Relaxed crystal structures

Zn4TlAs3 (R-3m), relaxed in r2SCAN+rVV10:
{"group": "R-3m", "cell": {"a": 4.128, "c": 34.708}, "sites": [["Tl", "3a", 0, 0, 0], ["As", "3b", 0, 0, 0.5], ["As", "6c", 0, 0, 0.2675], ["Zn", "6c", 0, 0, 0.4146], ["Zn", "6c", 0, 0, 0.1971]]}

NaZn4As3 (P4/mmm), relaxed in r2SCAN+rVV10:
{"group": "P4/mmm", "cell": {"a": 4.062, "c": 9.873}, "sites": [["Na", "1a", 0, 0, 0], ["Zn", "4i", 0, 0.5, 0.3325], ["As", "1b", 0, 0, 0.5], ["As", "2h", 0.5, 0.5, 0.1879]]}

KZn4Sb3 (P4/mmm), relaxed in r2SCAN+rVV10:
{"group": "P4/mmm", "cell": {"a": 4.353, "c": 10.855}, "sites": [["K", "1a", 0, 0, 0], ["Zn", "4i", 0, 0.5, 0.3391], ["Sb", "1b", 0, 0, 0.5], ["Sb", "2h", 0.5, 0.5, 0.1967]]}

CsZn4Sb3 (P4/mmm), relaxed in r2SCAN+rVV10:
{"group": "P4/mmm", "cell": {"a": 4.41, "c": 11.199}, "sites": [["Cs", "1a", 0, 0, 0], ["Zn", "4i", 0, 0.5, 0.3464], ["Sb", "1b", 0, 0, 0.5], ["Sb", "2h", 0.5, 0.5, 0.2119]]}

Zn4TlAs3 (P4/mmm), relaxed in r2SCAN+rVV10:
{"group": "P4/mmm", "cell": {"a": 4.086, "c": 10.069}, "sites": [["Tl", "1a", 0, 0, 0], ["Zn", "4i", 0, 0.5, 0.336], ["As", "1b", 0, 0, 0.5], ["As", "2h", 0.5, 0.5, 0.1957]]}

Zn4TlAs3 (Amm2), relaxed in r2SCAN:
{"group": "Amm2", "cell": {"a": 10.195, "b": 5.817, "c": 5.821}, "sites": [["Zn", "8f", 0.3377, 0.2472, 0], ["Tl", "2a", 0, 0, 0.2134], ["As", "2b", 0.5, 0, 0.2559], ["As", "4c", 0.2003, 0, 0.7471]]}

KZn4As3 (R3m), relaxed in r2SCAN+rVV10:
{"group": "R3m", "cell": {"a": 4.124, "c": 35.318}, "sites": [["K", "3a", 0, 0, 0.1686], ["As", "3a", 0, 0, -0.0015], ["As", "3a", 0, 0, 0.4315], ["As", "3a", 0, 0, 0.5668], ["Zn", "3a", 0, 0, 0.0789], ["Zn", "3a", 0, 0, 0.9152], ["Zn", "3a", 0, 0, 0.3631], ["Zn", "3a", 0, 0, 0.6358]]}

CuZn4As3 (Cm), relaxed in r2SCAN+rVV10:
{"group": "Im", "cell": {"a": 12.292, "b": 4.096, "c": 5.869, "beta": 90.44}, "sites": [["As", "2a", 0, 0, 0], ["As", "2a", 0.3385, 0, -0.0119], ["As", "2a", 0.6623, 0, -0.0061], ["Cu", "2a", 0.3234, 0.5, 0.2406], ["Zn", "2a", 0.6653, 0.5, 0.2462], ["Zn", "2a", -0.0079, 0.5, 0.7719], ["Zn", "2a", 0.3354, 0.5, 0.7374], ["Zn", "2a", 0.67, 0.5, 0.7285]]}

NaZn4As3 (Amm2), relaxed in r2SCAN+rVV10:
{"group": "Amm2", "cell": {"a": 4.079, "b": 4.108, "c": 19.582}, "sites": [["Na", "2a", 0, 0, 0.2218], ["As", "2a", 0, 0, -0.0084], ["As", "2b", 0.5, 0, 0.6477], ["As", "2b", 0.5, 0, 0.3364], ["Zn", "2a", 0, 0, 0.5739], ["Zn", "2a", 0, 0, 0.407], ["Zn", "2b", 0.5, 0, 0.074], ["Zn", "2b", 0.5, 0, 0.9046]]}

Zn4TlAs3 (Amm2), relaxed in r2SCAN:
{"group": "Amm2", "cell": {"a": 4.146, "b": 4.151, "c": 20.72}, "sites": [["Tl", "2a", 0, 0, 0.2353], ["As", "2a", 0, 0, 0.0027], ["As", "2b", 0.5, 0, 0.6486], ["As", "2b", 0.5, 0, 0.3572], ["Zn", "2a", 0, 0, 0.5809], ["Zn", "2a", 0, 0, 0.423], ["Zn", "2b", 0.5, 0, 0.0807], ["Zn", "2b", 0.5, 0, 0.921]]}

Zn4TlAs3 (Amm2), relaxed in r2SCAN+rVV10:
{"group": "Amm2", "cell": {"a": 4.126, "b": 4.124, "c": 20.48}, "sites": [["Tl", "2a", 0, 0, 0.2353], ["As", "2a", 0, 0, 0.0031], ["As", "2b", 0.5, 0, 0.6509], ["As", "2b", 0.5, 0, 0.3558], ["Zn", "2a", 0, 0, 0.5821], ["Zn", "2a", 0, 0, 0.4227], ["Zn", "2b", 0.5, 0, 0.0818], ["Zn", "2b", 0.5, 0, 0.9208]]}
